Relaxed surfaces of O6ThYTiRb (P4/nmm)

Miller indices refer to the conventional cell with roughly a = 3.9 Å, c = 19.4 Å. A slab's termination, or an adsorbate's site, needn't be the most stable one. Unless it was free, the lattice is the bulk crystal's, which may come from another functional.

A (001) slab (12 O, 2 Rb, 2 Th, 2 Ti and 2 Y atoms), relaxed in r2SCAN+rVV10:
20
Lattice="3.8883 0 0 0 3.8883 0 0 0 32.1848" pbc="T T F"
Rb 2.916 2.916 7.954
O 0.972 0.972 8.303
Ti 0.972 0.972 10.023
O 2.916 0.972 10.473
O 0.972 2.916 10.473
Y 2.916 2.916 12.121
O 2.916 0.972 13.269
O 0.972 2.916 13.269
Th 0.972 0.972 14.679
O 2.916 0.972 16.092
O 0.972 2.916 16.092
Th 2.916 2.916 17.505
O 2.916 0.972 18.916
O 0.972 2.916 18.916
Y 0.972 0.972 20.064
O 2.916 0.972 21.712
O 0.972 2.916 21.712
Ti 2.916 2.916 22.161
O 2.916 2.916 23.882
Rb 0.972 0.972 24.231

A (102) slab (36 O, 6 Rb, 6 Th, 6 Ti and 6 Y atoms), relaxed in r2SCAN+rVV10:
60
Lattice="3.8883 0 0 0 20.4282 0 0 0 27.8026" pbc="T T F"
O 2.916 4.458 7.955
Ti 0.972 4.923 8.309
O 0.972 6.568 8.675
O 0.972 1.545 8.774
Y 2.916 2.475 9.353
O 2.916 18.635 9.381
Rb 0.972 10.026 9.601
O 0.972 4.073 9.936
Th 0.972 19.877 9.982
O 0.972 15.331 10.089
O 2.916 0.694 10.594
Th 2.916 16.583 10.625
Rb 2.916 6.462 10.677
O 2.916 12.012 10.89
O 0.972 17.879 11.209
O 2.916 9.249 11.491
Y 0.972 13.537 11.451
O 2.916 3.299 11.626
Ti 0.972 3.746 11.932
O 2.916 14.595 11.916
O 0.972 0.008 12.318
Ti 2.916 10.818 12.283
O 0.972 5.354 12.543
O 0.972 11.168 12.612
Y 2.916 1.076 12.833
O 2.916 17.113 12.964
Rb 0.972 8.157 13.275
O 0.972 2.597 13.437
Th 0.972 18.392 13.56
O 0.972 13.78 13.663
O 2.916 19.676 14.14
Th 2.916 15.064 14.243
O 2.916 10.43 14.365
Rb 2.916 4.87 14.527
O 0.972 16.343 14.838
Y 0.972 11.951 14.97
O 2.916 1.859 15.19
O 2.916 7.673 15.259
Ti 0.972 2.21 15.52
O 2.916 13.019 15.485
Ti 2.916 9.281 15.87
O 0.972 18.861 15.887
O 0.972 9.728 16.176
O 0.972 3.778 16.311
Y 2.916 19.919 16.352
O 2.916 15.577 16.593
O 0.972 1.016 16.912
Rb 0.972 6.566 17.126
O 0.972 12.333 17.209
Th 0.972 16.873 17.178
O 2.916 18.125 17.713
Th 2.916 13.578 17.821
O 2.916 8.955 17.867
Rb 2.916 3.001 18.202
Y 0.972 10.552 18.449
O 0.972 14.821 18.421
O 2.916 11.482 19.029
O 2.916 6.46 19.128
Ti 2.916 8.104 19.493
O 0.972 8.569 19.847

A (203) slab (72 O, 12 Rb, 12 Th, 12 Ti and 12 Y atoms), relaxed in r2SCAN+rVV10 with the first 52 atoms held:
120
Lattice="3.8883 0 0 0 39.54 0 0 0 29.3038" pbc="T T F"
O 0.972 6.011 12.307
Th 0.972 19.113 12.282
Rb 2.916 26.116 12.41
Y 0.972 33.164 12.551
O 0.972 0.69 12.698
O 2.916 20.46 12.698
O 0.972 14.491 12.89
O 2.916 34.261 12.89
Y 2.916 1.787 13.037
Rb 0.972 8.835 13.179
Th 2.916 15.839 13.306
O 2.916 28.94 13.282
O 0.972 3.36 13.523
O 2.916 23.13 13.523
O 0.972 17.189 13.723
Ti 0.972 23.56 13.656
O 2.916 36.959 13.723
Ti 2.916 30.588 13.791
O 2.916 11.248 13.923
O 0.972 31.018 13.923
Th 0.972 38.309 14.14
O 0.972 25.208 14.164
Rb 2.916 5.773 14.268
Y 0.972 12.821 14.409
O 2.916 0.117 14.556
O 0.972 19.887 14.556
O 2.916 13.918 14.748
O 0.972 33.688 14.748
Y 2.916 20.984 14.895
Rb 0.972 28.032 15.036
O 2.916 8.597 15.14
Th 2.916 35.035 15.164
O 2.916 2.787 15.38
O 0.972 22.557 15.38
Ti 0.972 3.217 15.513
Ti 2.916 10.244 15.648
O 2.916 16.615 15.581
O 0.972 36.385 15.581
O 0.972 10.674 15.781
O 2.916 30.444 15.781
O 0.972 4.864 16.022
Th 0.972 17.966 15.998
Rb 2.916 24.969 16.125
Y 0.972 32.017 16.267
O 2.916 19.313 16.414
O 0.972 39.083 16.414
O 0.972 13.344 16.605
O 2.916 33.114 16.605
Y 2.916 0.64 16.752
Rb 0.972 7.688 16.894
Th 2.916 14.692 17.021
O 2.916 27.793 16.997
O 2.916 4.649 7.882
Ti 0.972 5.147 8.195
O 0.972 6.814 8.423
O 0.972 1.795 8.978
O 0.972 15.558 9.187
Rb 0.972 10.397 9.291
Y 2.916 2.779 9.446
Th 2.916 16.898 9.694
O 2.916 24.014 9.725
O 0.972 4.426 9.884
O 0.972 18.153 9.998
Ti 0.972 24.516 10.037
O 2.916 38.083 9.974
O 0.972 26.17 10.326
Rb 2.916 6.969 10.415
O 2.916 12.461 10.366
Th 0.972 39.371 10.427
Y 0.972 13.947 10.733
O 2.916 1.154 10.878
O 0.972 21.163 10.867
O 0.972 34.883 11.029
O 2.916 15.134 11.078
O 2.916 9.745 11.238
Rb 0.972 29.572 11.217
Y 2.916 22.09 11.263
Th 2.916 36.152 11.445
O 2.916 3.864 11.645
O 0.972 23.765 11.717
Ti 0.972 4.344 11.879
Ti 2.916 11.379 11.889
O 2.916 17.761 11.865
O 0.972 37.537 11.873
O 0.972 11.781 12.119
O 2.916 31.578 12.189
O 0.972 2.227 17.115
O 2.916 22.023 17.185
O 0.972 16.044 17.439
Ti 0.972 22.425 17.415
Ti 2.916 29.461 17.425
O 2.916 35.807 17.431
O 2.916 10.04 17.587
O 0.972 29.94 17.659
Th 0.972 37.192 17.859
Y 0.972 11.715 18.041
Rb 2.916 4.233 18.086
O 0.972 24.06 18.065
O 0.972 18.671 18.226
O 2.916 38.462 18.275
O 2.916 12.641 18.437
O 0.972 32.651 18.425
Y 2.916 19.857 18.571
O 0.972 21.343 18.938
Rb 0.972 26.835 18.889
Th 2.916 33.973 18.877
O 2.916 7.635 18.977
Ti 2.916 9.288 19.267
O 2.916 15.651 19.306
O 0.972 35.262 19.329
O 2.916 29.379 19.42
O 0.972 9.79 19.579
Th 0.972 16.907 19.609
Y 0.972 31.026 19.858
Rb 2.916 23.407 20.013
O 2.916 18.247 20.117
O 2.916 32.009 20.326
O 2.916 26.99 20.881
Ti 2.916 28.658 21.109
O 0.972 29.156 21.422

A (203) slab (72 O, 12 Rb, 12 Th, 12 Ti and 12 Y atoms), relaxed in r2SCAN+rVV10 with the first 52 atoms held:
120
Lattice="3.8883 0 0 0 39.54 0 0 0 29.0951" pbc="T T F"
O 2.916 28.94 12.249
Th 2.916 15.839 12.273
O 0.972 3.36 12.49
O 2.916 23.13 12.49
Ti 0.972 23.56 12.622
O 0.972 17.189 12.69
O 2.916 36.959 12.69
Ti 2.916 30.588 12.757
O 2.916 11.248 12.89
O 0.972 31.018 12.89
O 0.972 25.208 13.131
Th 0.972 38.309 13.107
Rb 2.916 5.773 13.234
Y 0.972 12.821 13.376
O 2.916 0.117 13.523
O 0.972 19.887 13.523
O 2.916 13.918 13.715
O 0.972 33.688 13.715
Y 2.916 20.984 13.862
Rb 0.972 28.032 14.003
O 2.916 8.597 14.106
Th 2.916 35.035 14.131
O 2.916 2.787 14.347
O 0.972 22.557 14.347
Ti 0.972 3.217 14.48
O 2.916 16.615 14.548
O 0.972 36.385 14.548
Ti 2.916 10.244 14.615
O 0.972 10.674 14.748
O 2.916 30.444 14.748
O 0.972 4.864 14.989
Th 0.972 17.966 14.964
Rb 2.916 24.969 15.092
Y 0.972 32.017 15.234
O 2.916 19.313 15.38
O 0.972 39.083 15.38
O 0.972 13.344 15.572
O 2.916 33.114 15.572
Y 2.916 0.64 15.719
Rb 0.972 7.688 15.861
Th 2.916 14.692 15.988
O 2.916 27.793 15.964
O 0.972 2.213 16.205
O 2.916 21.983 16.205
Ti 0.972 22.413 16.338
O 0.972 16.042 16.405
O 2.916 35.812 16.405
Ti 2.916 29.441 16.473
O 2.916 10.101 16.605
O 0.972 29.871 16.605
O 0.972 24.061 16.846
Th 0.972 37.162 16.822
O 0.972 1.747 7.966
Y 2.916 2.791 8.511
O 2.916 23.859 8.669
O 0.972 4.37 8.88
O 2.916 38.084 8.937
Ti 0.972 24.362 8.976
Rb 2.916 6.786 9.218
O 0.972 26.02 9.235
Th 0.972 39.373 9.375
O 0.972 20.994 9.782
O 2.916 1.175 9.853
O 0.972 34.87 10.004
Y 2.916 21.984 10.239
Rb 0.972 29.7 10.178
O 2.916 9.683 10.442
Th 2.916 36.162 10.409
O 2.916 3.845 10.66
Ti 0.972 4.375 10.722
O 0.972 23.618 10.661
O 2.916 17.775 10.801
O 0.972 37.525 10.843
Ti 2.916 11.274 11.024
O 0.972 11.733 10.987
O 0.972 6.075 11.145
Rb 2.916 26.226 11.242
O 2.916 31.616 11.166
Th 0.972 19.048 11.256
O 0.972 0.66 11.628
Y 0.972 33.189 11.551
O 2.916 20.391 11.697
O 0.972 14.592 11.896
O 2.916 34.325 11.891
Y 2.916 1.789 12.022
Rb 0.972 8.71 12.087
Rb 2.916 4.751 17.008
Y 0.972 11.672 17.073
O 0.972 18.676 17.205
O 2.916 38.409 17.199
O 0.972 32.61 17.398
O 2.916 12.801 17.467
Y 2.916 19.812 17.545
Th 2.916 33.953 17.839
O 0.972 21.385 17.929
Rb 0.972 26.775 17.853
O 2.916 7.386 17.95
O 2.916 1.728 18.108
Ti 0.972 2.187 18.071
O 2.916 15.476 18.252
O 0.972 35.226 18.294
Ti 2.916 9.086 18.373
O 0.972 9.616 18.435
O 2.916 29.383 18.434
O 0.972 3.778 18.653
Th 0.972 16.839 18.686
Rb 2.916 23.301 18.917
Y 0.972 31.017 18.856
O 2.916 18.13 19.091
O 0.972 12.286 19.242
O 2.916 32.007 19.313
Th 2.916 13.628 19.72
Rb 0.972 6.675 19.877
O 2.916 26.981 19.86
Ti 2.916 28.638 20.119
O 2.916 9.091 20.216
O 0.972 14.917 20.158
O 0.972 29.141 20.426
Y 0.972 10.67 20.584
O 2.916 11.714 21.129

A (101) slab (36 O, 6 Rb, 6 Th, 6 Ti and 6 Y atoms), relaxed in r2SCAN+rVV10:
60
Lattice="3.8883 0 0 0 19.2861 0 0 0 26.9643" pbc="T T F"
O 2.916 5.066 7.967
Ti 0.972 5.588 8.235
O 0.972 15.822 8.176
O 0.972 7.277 8.298
Th 2.916 17.186 8.53
O 0.972 18.513 8.635
Rb 0.972 10.647 8.69
O 0.972 2.383 9.303
O 2.916 12.886 9.611
Y 2.916 3.339 9.688
Y 0.972 14.404 9.89
O 0.972 5.06 9.986
O 2.916 15.595 10.118
Rb 2.916 7.445 10.316
O 2.916 18.277 10.546
Th 0.972 0.413 10.73
O 2.916 10.285 10.702
O 2.916 1.708 11.163
Ti 2.916 11.967 11.204
O 0.972 12.385 11.443
O 2.916 4.493 11.771
Ti 0.972 5.009 12.001
O 0.972 15.157 11.985
O 0.972 6.696 12.336
Th 2.916 16.536 12.305
O 0.972 17.927 12.489
Rb 0.972 9.544 12.622
O 0.972 1.39 13.049
Y 2.916 2.502 13.319
O 2.916 12.001 13.288
Y 0.972 13.649 13.645
O 0.972 4.149 13.676
O 2.916 14.76 13.915
Rb 2.916 6.606 14.342
O 2.916 17.509 14.476
O 2.916 9.455 14.629
Th 0.972 18.901 14.659
O 2.916 0.993 14.979
Ti 2.916 11.142 14.964
O 0.972 11.658 15.193
O 2.916 3.765 15.521
Ti 0.972 4.183 15.761
O 0.972 14.442 15.802
Th 2.916 15.737 16.235
O 0.972 5.866 16.262
O 0.972 17.16 16.418
Rb 0.972 8.706 16.649
O 0.972 0.555 16.847
O 2.916 11.091 16.978
Y 2.916 1.746 17.075
Y 0.972 12.811 17.276
O 0.972 3.265 17.354
O 2.916 13.768 17.662
Rb 2.916 5.503 18.274
O 2.916 16.924 18.329
Th 0.972 18.251 18.435
O 2.916 8.874 18.666
Ti 2.916 10.562 18.73
O 2.916 0.329 18.788
O 0.972 11.084 18.997

A (201) slab (72 O, 12 Rb, 12 Th, 12 Ti and 12 Y atoms), relaxed in r2SCAN+rVV10 with the first 49 atoms held:
120
Lattice="3.8883 0 0 0 37.9797 0 0 0 29.1514" pbc="T T F"
Th 0.972 0.51 12.252
O 2.916 1.913 12.396
O 0.972 20.903 12.396
Y 2.916 22.045 12.513
O 2.916 4.693 12.682
Ti 0.972 5.14 12.728
O 0.972 23.683 12.682
O 0.972 6.855 12.905
Rb 2.916 26.194 12.94
Rb 0.972 9.796 13.207
O 2.916 29.134 13.243
Ti 2.916 30.849 13.42
O 2.916 12.307 13.466
O 0.972 31.297 13.466
Y 0.972 13.945 13.634
O 2.916 15.087 13.752
O 0.972 34.077 13.752
Th 2.916 35.479 13.896
O 2.916 17.895 14.041
O 0.972 36.885 14.041
Th 0.972 19.301 14.185
O 0.972 1.714 14.33
O 2.916 20.704 14.33
Y 2.916 2.856 14.447
O 0.972 4.494 14.616
O 2.916 23.484 14.616
Ti 0.972 23.931 14.662
O 0.972 25.646 14.839
Rb 2.916 7.005 14.874
Rb 0.972 28.586 15.141
O 2.916 9.945 15.177
Ti 2.916 11.66 15.354
O 0.972 12.108 15.4
O 2.916 31.098 15.4
Y 0.972 32.735 15.568
O 0.972 14.888 15.686
O 2.916 33.878 15.686
Th 2.916 16.291 15.83
O 0.972 17.696 15.975
O 2.916 36.686 15.975
Th 0.972 0.112 16.119
O 2.916 1.515 16.264
O 0.972 20.505 16.264
Y 2.916 21.647 16.381
O 2.916 4.295 16.55
O 0.972 23.284 16.55
Ti 0.972 4.742 16.596
O 0.972 6.457 16.772
Rb 2.916 25.796 16.808
O 0.972 15.687 7.991
Th 2.916 17.046 8.22
O 0.972 18.447 8.222
O 2.916 4.804 8.77
O 0.972 7.034 8.883
Ti 0.972 5.352 8.976
Rb 0.972 10.529 9.088
O 2.916 12.808 9.734
Y 0.972 14.346 9.822
O 2.916 15.554 9.913
O 0.972 34.405 9.906
O 2.916 18.224 10.148
Th 2.916 35.806 10.15
O 0.972 37.111 10.204
Th 0.972 19.686 10.296
O 2.916 20.951 10.444
O 0.972 2.267 10.46
Y 2.916 3.237 10.675
O 2.916 23.924 10.735
O 0.972 4.99 10.776
Rb 2.916 7.466 10.874
Ti 0.972 24.347 10.934
O 0.972 26.032 11.012
O 2.916 10.323 11.129
Rb 0.972 29.267 11.114
Ti 2.916 12.052 11.44
O 0.972 12.511 11.587
O 2.916 31.555 11.676
Y 0.972 33.102 11.738
O 0.972 15.318 11.823
O 2.916 34.341 11.845
Th 2.916 16.696 11.99
O 0.972 18.137 12.07
O 2.916 37.087 12.107
O 2.916 28.712 17.07
Rb 0.972 9.316 17.199
Ti 2.916 30.425 17.192
O 2.916 11.813 17.304
O 0.972 30.945 17.335
Y 0.972 13.558 17.406
O 2.916 14.532 17.606
O 0.972 33.774 17.624
O 2.916 17.608 17.915
Th 2.916 35.117 17.901
O 0.972 36.541 17.979
Th 0.972 18.871 18.052
O 2.916 20.318 18.144
O 0.972 1.279 18.173
Y 2.916 2.509 18.265
O 0.972 4.053 18.356
O 2.916 23.076 18.436
Ti 0.972 23.571 18.571
Rb 2.916 6.228 18.931
O 0.972 25.304 18.853
Ti 2.916 11.44 19.102
Rb 0.972 28.149 19.111
O 2.916 9.758 19.181
O 2.916 30.602 19.177
O 0.972 11.988 19.306
Y 0.972 32.342 19.287
O 2.916 33.325 19.559
O 2.916 36.498 19.888
Th 0.972 37.832 19.9
Y 2.916 21.256 20.012
O 2.916 1.238 20.123
O 0.972 20.086 20.105
O 0.972 22.861 20.278
Rb 2.916 25.122 20.9
Ti 2.916 30.254 20.976
O 2.916 28.569 21.087
O 0.972 30.799 21.185
